Relaxed structures from a DFT study of one Sn atom on free-standing monolayer 1H-MoSe2 with a vacancy of one Mo and three of its Se neighbours (cut from the upper face)

They can include metastable forms and reference structures, such as a clean host or a free molecule. Learned potentials proposed many of the starting structures, and made any amorphous part.

A slab (Mo26Se51Sn), relaxed in r2SCAN+rVV10:
78
Lattice="14.8664 8.5831 0 -14.8664 8.5831 0 0 0 17" pbc="T T F"
Se -4.987 4.77 6.845
Se -1.669 4.773 6.773
Se 1.668 4.773 6.773
Se 4.985 4.77 6.845
Se -9.907 7.648 6.832
Se -3.325 7.641 6.831
Se -0.001 7.609 6.843
Se 3.323 7.641 6.831
Se 9.904 7.648 6.832
Se -11.539 10.498 6.763
Se 11.537 10.498 6.763
Se -3.267 13.366 6.841
Se 3.264 13.367 6.842
Se -6.618 7.636 6.858
Se 6.616 7.637 6.858
Se -8.239 10.49 6.858
Se -4.949 10.499 6.861
Se -1.659 10.477 6.854
Se 1.657 10.477 6.854
Se 4.947 10.499 6.861
Se 8.238 10.49 6.858
Se -0.001 13.312 6.871
Se -6.578 13.362 6.867
Se 6.576 13.362 6.867
Se 13.326 7.707 7.05
Se -13.329 7.708 7.052
Mo -1.764 2.898 8.426
Mo 1.762 2.898 8.426
Mo -11.55 8.604 8.424
Mo 11.548 8.603 8.424
Mo -6.623 5.73 8.512
Mo -3.308 5.729 8.472
Mo -0.001 5.655 8.456
Mo 3.307 5.73 8.472
Mo 6.621 5.73 8.512
Mo -8.264 8.584 8.522
Mo -4.96 8.584 8.513
Mo -1.667 8.559 8.497
Mo 1.665 8.559 8.497
Mo 4.958 8.584 8.514
Mo 8.262 8.584 8.522
Mo -9.91 11.431 8.491
Mo -6.597 11.448 8.518
Mo -0.001 11.391 8.518
Mo 6.595 11.448 8.518
Mo 9.908 11.431 8.491
Mo -3.299 11.454 8.519
Mo 3.297 11.454 8.52
Mo -4.907 14.324 8.514
Mo -1.625 14.26 8.527
Mo 1.622 14.26 8.527
Mo 4.905 14.324 8.514
Se -0.001 1.452 9.103
Se -1.668 4.71 10.121
Se 1.666 4.71 10.121
Se -4.952 4.763 10.141
Se 4.95 4.763 10.141
Se -0.001 7.567 10.125
Se -11.601 10.436 10.144
Se 11.599 10.435 10.144
Sn -0.001 16.074 10.129
Se -8.286 4.786 10.164
Se 8.284 4.785 10.164
Se -9.98 7.644 10.151
Se -6.614 7.631 10.177
Se -3.309 7.609 10.159
Se 3.307 7.609 10.159
Se 6.612 7.631 10.177
Se 9.979 7.644 10.151
Se -1.664 10.447 10.168
Se 1.662 10.447 10.168
Se -8.264 10.501 10.168
Se -4.95 10.494 10.176
Se 4.948 10.494 10.176
Se 8.262 10.501 10.169
Se -0.001 13.241 10.237
Se -3.277 13.381 10.193
Se 3.275 13.381 10.194

A slab (Mo26Se51Sn), relaxed in r2SCAN+rVV10:
78
Lattice="14.8664 8.5831 0 -14.8664 8.5831 0 0 0 17" pbc="T T F"
Sn -0.001 1.855 6.667
Se -1.685 4.75 6.949
Se -9.841 7.652 6.939
Se 9.839 7.652 6.938
Se -11.452 10.517 6.904
Se 11.45 10.517 6.903
Se -3.319 13.309 6.901
Se -0.001 13.316 6.857
Se 3.317 13.309 6.901
Se -4.979 4.771 7.01
Se 1.684 4.75 6.95
Se 4.977 4.771 7.011
Se -6.577 7.627 7.006
Se -3.298 7.627 7.004
Se -0.001 7.598 7.01
Se 3.296 7.627 7.005
Se 6.575 7.627 7.006
Se -8.215 10.493 7.009
Se -4.942 10.475 6.998
Se -1.638 10.471 6.996
Se 1.637 10.471 6.996
Se 4.94 10.475 6.998
Se 8.212 10.493 7.009
Se -6.606 13.35 6.998
Se 6.604 13.35 6.999
Se -13.326 7.796 7.319
Se 13.323 7.795 7.315
Mo -1.669 14.277 8.467
Mo 1.666 14.277 8.467
Mo -1.837 2.844 8.59
Mo 1.835 2.844 8.591
Mo -0.001 5.643 8.624
Mo -9.949 5.743 8.611
Mo 9.947 5.743 8.61
Mo -11.439 8.626 8.559
Mo 11.438 8.625 8.558
Mo -3.292 11.45 8.639
Mo -0.001 11.481 8.626
Mo 3.29 11.45 8.639
Mo -6.616 5.729 8.665
Mo -3.308 5.72 8.655
Mo 3.306 5.72 8.655
Mo 6.614 5.729 8.665
Mo -8.223 8.575 8.663
Mo -4.936 8.582 8.672
Mo -1.648 8.571 8.662
Mo 1.646 8.571 8.662
Mo 4.934 8.582 8.672
Mo 8.221 8.575 8.663
Mo -9.871 11.435 8.662
Mo -6.572 11.443 8.661
Mo 6.57 11.443 8.661
Mo 9.869 11.434 8.662
Se -0.001 1.458 9.484
Se -3.233 13.419 10.24
Se 3.231 13.419 10.24
Se -0.001 13.564 10.207
Se -1.658 4.693 10.29
Se 1.656 4.693 10.29
Se -4.963 4.765 10.315
Se 4.962 4.765 10.316
Se -9.926 7.617 10.287
Se -6.591 7.627 10.333
Se -3.287 7.617 10.328
Se -0.001 7.565 10.293
Se 3.285 7.617 10.328
Se 6.59 7.627 10.332
Se 9.925 7.618 10.286
Se -11.532 10.404 10.318
Se 11.531 10.403 10.317
Se -8.22 10.488 10.322
Se -4.919 10.504 10.322
Se -1.63 10.513 10.297
Se 1.628 10.513 10.297
Se 4.917 10.504 10.322
Se 8.218 10.488 10.322
Se -6.559 13.371 10.294
Se 6.558 13.37 10.295

A slab (Mo26Se51Sn), relaxed in r2SCAN+rVV10:
78
Lattice="14.8664 8.5831 0 -14.8664 8.5831 0 0 0 17" pbc="T T F"
Sn 1.767 14.678 5.926
Se -0.156 13.32 7.494
Se 3.451 13.284 7.539
Se -9.86 7.677 7.604
Se -3.399 13.331 7.624
Se -3.314 1.953 7.701
Se 3.266 2.003 7.668
Se -8.222 4.78 7.705
Se -4.956 4.779 7.743
Se 4.927 4.804 7.74
Se 8.215 4.789 7.73
Se -6.588 7.643 7.722
Se -3.309 7.62 7.746
Se 3.267 7.624 7.742
Se 6.57 7.641 7.741
Se 9.851 7.686 7.695
Se -8.275 10.522 7.721
Se -4.983 10.485 7.722
Se -1.689 10.466 7.72
Se 1.606 10.457 7.68
Se 4.946 10.46 7.713
Se 8.237 10.503 7.743
Se -1.643 4.717 7.76
Se 1.602 4.735 7.753
Se -0.031 7.59 7.762
Se -13.347 7.864 7.822
Se 13.343 7.83 8.1
Mo 1.654 14.263 9.064
Mo -11.463 8.64 9.244
Mo -1.767 14.313 9.19
Mo -9.925 5.778 9.29
Mo 11.454 8.633 9.336
Mo -0.017 11.498 9.308
Mo 3.255 11.453 9.312
Mo -1.71 2.806 9.409
Mo 1.646 2.84 9.411
Mo -4.976 2.873 9.4
Mo 4.925 2.885 9.373
Mo -6.611 5.743 9.386
Mo -3.31 5.718 9.405
Mo -0.02 5.675 9.423
Mo 3.267 5.728 9.402
Mo 6.575 5.744 9.401
Mo 9.897 5.757 9.351
Mo -8.266 8.588 9.353
Mo -4.96 8.592 9.397
Mo -1.671 8.584 9.402
Mo 1.618 8.593 9.388
Mo 4.918 8.589 9.398
Mo 8.215 8.593 9.404
Mo -6.623 11.457 9.38
Mo -3.337 11.47 9.36
Mo 6.571 11.464 9.372
Se -0.003 1.342 10.31
Se -0.011 13.608 10.838
Se 3.2 13.462 10.872
Se -8.318 4.809 11
Se 8.259 4.79 11.029
Se -9.972 7.632 10.984
Se 9.905 7.63 11.041
Se -6.634 7.651 11.042
Se -11.601 10.412 11.02
Se -8.286 10.497 11.023
Se -4.962 10.518 11.041
Se 4.886 10.536 11.017
Se 8.214 10.517 11.047
Se -1.646 10.557 11.003
Se 1.605 10.564 10.996
Se -3.285 13.429 10.983
Se -1.681 4.679 11.064
Se 1.641 4.698 11.07
Se -4.978 4.779 11.056
Se 4.927 4.77 11.053
Se -3.313 7.635 11.066
Se -0.02 7.624 11.059
Se 3.261 7.645 11.06
Se 6.569 7.646 11.067
Se 11.545 10.436 11.074

A slab (Mo26Se51Sn), relaxed in r2SCAN+rVV10:
78
Lattice="14.8664 8.5831 0 -14.8664 8.5831 0 0 0 17" pbc="T T F"
Se -1.877 16.072 6.601
Se 9.854 7.64 6.899
Se -3.341 13.272 6.898
Se -0.006 13.351 6.927
Se -3.21 1.92 6.98
Se 3.283 1.977 7.043
Se -8.271 4.788 7.019
Se -4.93 4.752 7.031
Se 4.951 4.777 7.02
Se -6.594 7.616 7.034
Se 3.285 7.627 7.036
Se 6.581 7.648 7.003
Se -9.912 7.677 6.988
Se -4.945 10.445 7.015
Se -8.251 10.48 7.022
Se -1.639 10.459 7.021
Se 1.638 10.492 7.028
Se 4.928 10.52 7.016
Se 8.268 10.506 6.998
Se -6.633 13.332 6.981
Se 3.245 13.42 6.97
Se -1.573 4.646 7.064
Se 1.623 4.711 7.057
Se -3.273 7.573 7.053
Se 0.004 7.578 7.072
Se -13.37 7.933 7.142
Mo 11.539 8.509 8.5
Mo -1.736 14.312 8.472
Mo -11.509 8.61 8.636
Mo 8.264 8.584 8.638
Mo -4.939 14.312 8.58
Mo 1.593 14.412 8.565
Mo -1.562 2.745 8.725
Mo -6.599 5.71 8.684
Mo -3.264 5.652 8.704
Mo 0.017 5.653 8.734
Mo 3.299 5.715 8.692
Mo 6.61 5.737 8.659
Mo -9.96 5.769 8.651
Mo -8.259 8.573 8.69
Mo -4.938 8.554 8.693
Mo -1.643 8.564 8.705
Mo 1.65 8.588 8.701
Mo 4.943 8.604 8.675
Mo -6.589 11.433 8.66
Mo -3.3 11.439 8.655
Mo 9.94 11.411 8.659
Mo -9.876 11.461 8.687
Mo -0.014 11.476 8.658
Mo 3.271 11.51 8.663
Mo 6.601 11.453 8.66
Mo 1.688 2.868 8.768
Sn -0.527 16.847 8.832
Se 9.98 7.607 10.246
Se -3.273 13.427 10.247
Se -0.06 13.514 10.232
Se -4.944 4.715 10.335
Se 4.983 4.785 10.337
Se -9.948 7.622 10.342
Se -6.602 7.612 10.346
Se 3.312 7.642 10.346
Se 6.623 7.649 10.314
Se 11.61 10.331 10.282
Se -11.496 10.443 10.349
Se -8.225 10.495 10.337
Se -4.935 10.492 10.327
Se -1.647 10.515 10.331
Se 1.636 10.542 10.328
Se 4.929 10.536 10.317
Se 8.268 10.482 10.309
Se -6.568 13.372 10.283
Se 6.569 13.363 10.309
Se 3.197 13.484 10.289
Se 0.158 1.716 10.366
Se -1.636 4.633 10.377
Se 1.697 4.741 10.399
Se -3.287 7.583 10.353
Se 0.007 7.61 10.365

A slab (Mo26Se51Sn), relaxed in r2SCAN+rVV10:
78
Lattice="14.8664 8.5831 0 -14.8664 8.5831 0 0 0 17" pbc="T T F"
Se -0.003 1.926 6.707
Se -13.197 7.622 6.707
Se 13.199 7.619 6.708
Se -3.321 1.917 6.864
Se 3.319 1.918 6.864
Se -1.67 4.777 6.885
Se 1.668 4.775 6.885
Se -9.895 7.641 6.884
Se 9.896 7.641 6.885
Se -3.302 13.333 6.885
Se 0 13.333 6.864
Se 3.3 13.334 6.885
Se -8.248 4.762 6.971
Se -4.958 4.761 6.977
Se 4.957 4.761 6.976
Se 8.247 4.762 6.971
Se -6.606 7.633 6.993
Se -3.308 7.63 6.993
Se -0.001 7.644 6.971
Se 3.306 7.63 6.992
Se 6.605 7.633 6.992
Se -8.266 10.497 6.976
Se -4.955 10.488 6.993
Se -1.645 10.493 6.976
Se 1.643 10.493 6.976
Se 4.953 10.488 6.992
Se 8.265 10.497 6.976
Mo -1.582 2.827 8.434
Mo 1.58 2.824 8.434
Mo -11.629 8.54 8.433
Mo 11.628 8.541 8.435
Mo -1.657 14.385 8.433
Mo 1.655 14.385 8.434
Mo -4.919 2.84 8.611
Mo 4.918 2.841 8.61
Mo -9.953 5.746 8.57
Mo -6.607 5.719 8.64
Mo -3.284 5.689 8.62
Mo -0.001 5.675 8.571
Mo 3.282 5.689 8.619
Mo 6.605 5.719 8.64
Mo 9.951 5.746 8.571
Mo -8.299 8.582 8.62
Mo -1.65 8.586 8.64
Mo 1.648 8.587 8.639
Mo 8.298 8.582 8.62
Mo -6.612 11.445 8.64
Mo 6.61 11.445 8.64
Mo -3.286 11.48 8.62
Mo -0.001 11.487 8.61
Mo 3.284 11.48 8.62
Mo -4.956 8.584 8.655
Mo 4.955 8.584 8.654
Sn -0.002 0 8.914
Se -3.111 1.797 10.166
Se 3.111 1.796 10.166
Se -1.592 4.632 10.211
Se 1.591 4.632 10.211
Se -10.061 7.646 10.211
Se 10.059 7.646 10.211
Se -3.216 13.473 10.211
Se 3.215 13.473 10.211
Se -0.001 13.574 10.166
Se -4.93 4.736 10.284
Se 4.928 4.737 10.283
Se -8.303 4.794 10.267
Se 8.301 4.794 10.267
Se -6.642 7.634 10.293
Se -3.291 7.599 10.293
Se -0.001 7.581 10.267
Se 3.289 7.599 10.293
Se 6.64 7.634 10.293
Se -8.302 10.484 10.283
Se -4.936 10.518 10.293
Se -1.638 10.53 10.284
Se 1.636 10.53 10.283
Se 4.935 10.518 10.293
Se 8.3 10.484 10.284

A slab (Mo26Se51Sn), relaxed in r2SCAN+rVV10:
78
Lattice="14.8664 8.5831 0 -14.8664 8.5831 0 0 0 17" pbc="T T F"
Se 3.218 1.975 6.626
Se -9.871 7.623 6.614
Se 9.892 7.681 6.642
Se -3.344 13.333 6.595
Se 3.33 13.329 6.603
Se -0.036 13.364 6.581
Se -3.285 1.938 6.662
Se -1.647 4.709 6.714
Se -8.253 4.765 6.67
Se -4.964 4.769 6.697
Se 1.597 4.77 6.674
Se 4.924 4.794 6.666
Se 8.233 4.783 6.66
Se -6.61 7.633 6.681
Se -3.312 7.618 6.697
Se -0.031 7.609 6.715
Se 3.268 7.649 6.686
Se 6.579 7.649 6.674
Se -13.222 7.689 6.688
Se -8.284 10.5 6.657
Se -4.98 10.477 6.668
Se -1.673 10.486 6.685
Se 1.612 10.496 6.681
Se 4.933 10.492 6.678
Se 8.247 10.499 6.691
Se 13.481 7.848 7.195
Mo -11.53 8.597 8.206
Mo -1.737 14.298 8.2
Mo 1.657 14.308 8.18
Mo 4.921 2.87 8.3
Mo -9.927 5.729 8.297
Mo -6.622 5.728 8.343
Mo 3.269 5.736 8.331
Mo 6.582 5.739 8.322
Mo 9.914 5.753 8.293
Mo -8.277 8.594 8.32
Mo -4.969 8.584 8.345
Mo 4.929 8.593 8.341
Mo 8.234 8.584 8.342
Mo 11.489 8.62 8.298
Mo -6.629 11.45 8.315
Mo -3.34 11.458 8.32
Mo -0.034 11.501 8.312
Mo 3.275 11.462 8.319
Mo 6.586 11.451 8.336
Mo -1.696 2.808 8.378
Mo 1.645 2.905 8.359
Mo -3.312 5.712 8.355
Mo -0.022 5.682 8.369
Mo -1.676 8.588 8.357
Mo 1.621 8.596 8.353
Mo 9.901 11.443 8.353
Se 0.048 1.371 9.293
Se -3.307 13.407 9.949
Se 3.253 13.412 9.944
Se -0.052 13.549 9.915
Se -1.681 4.69 10.017
Se 1.651 4.741 10.022
Se -4.977 4.769 10.005
Se 4.934 4.765 9.971
Se 8.258 4.789 9.955
Se -9.968 7.626 9.959
Se -6.637 7.643 9.995
Se -3.322 7.629 10.014
Se -0.025 7.623 10.011
Se 3.278 7.641 10.002
Se 6.582 7.632 9.996
Se 9.917 7.62 9.985
Se -11.605 10.439 9.966
Se 11.552 10.427 10.03
Se -8.292 10.511 9.968
Se -4.98 10.509 9.986
Se -1.672 10.537 9.982
Se 1.607 10.539 9.979
Se 4.92 10.511 9.99
Se 8.233 10.495 9.999
Se 6.574 13.364 9.981
Sn -13.118 7.622 10.419
